Relaxed point defects in Li2AgSb (Cmcm)

Each is one defect in a periodic cell, named by the atoms that it adds and removes. Nearby atoms may have rearranged, and its site needn't be the most stable one. Unless it was free, the lattice is the bulk crystal's, which may come from another functional.

One Ag vacancy (Ag15Li32Sb16), relaxed in r2SCAN+rVV10:
63
Lattice="-8.0322 -7.4146 0 0 7.4146 10.893 -16.0644 14.8292 21.7861" pbc="T T T"
Ag -4.016 -3.707 0
Li -1.432 2.534 3.979
Sb -8.032 -2.35 4.117
Li -5.467 -1.169 4.111
Sb -4.013 1.366 4.088
Ag -3.986 3.707 5.447
Ag -8.032 -0.052 5.582
Li -9.464 -2.534 6.914
Li -5.467 1.156 6.853
Ag -4.023 3.714 8.17
Ag -8.032 0.095 8.429
Sb -12.058 1.372 9.525
Sb -8.032 5.097 9.496
Li -5.461 6.252 9.523
Li -9.479 2.58 9.56
Li -6.585 2.58 9.56
Li -2.547 6.267 9.582
Ag -12.048 3.707 10.893
Ag -8.032 7.415 10.893
Sb -8.032 2.277 12.143
Li -10.579 1.148 12.204
Li -13.493 1.163 12.263
Li -9.461 4.827 12.269
Li -6.603 4.827 12.269
Sb -4.026 6.043 12.261
Ag -12.055 3.7 13.616
Ag -8.032 7.407 13.674
Sb -16.064 5.082 14.922
Li -13.499 6.258 14.933
Li -10.598 6.245 15.004
Sb -12.052 8.781 14.981
Li -9.472 9.94 15.008
Li -6.593 9.94 15.008
Li -17.504 4.889 17.672
Li -14.625 4.889 17.672
Sb -12.045 6.048 17.698
Li -13.499 8.584 17.675
Li -10.597 8.571 17.746
Sb -8.032 9.747 17.758
Ag -16.064 7.422 19.005
Ag -12.042 11.129 19.063
Sb -20.071 8.786 20.418
Li -17.494 10.002 20.41
Li -14.635 10.002 20.41
Li -10.603 13.666 20.416
Sb -16.064 12.552 20.536
Li -13.517 13.681 20.475
Li -21.55 8.563 23.097
Li -17.511 12.249 23.119
Li -14.617 12.249 23.119
Li -18.636 8.577 23.156
Sb -16.064 9.732 23.183
Sb -12.038 13.457 23.154
Ag -16.064 14.734 24.25
Ag -20.074 11.115 24.509
Li -18.629 13.673 25.826
Li -14.632 17.363 25.765
Ag -16.064 14.881 27.097
Ag -12.078 18.536 27.233
Sb -20.084 13.463 28.591
Li -18.63 15.998 28.568
Sb -16.064 17.179 28.563
Li -22.665 12.296 28.7
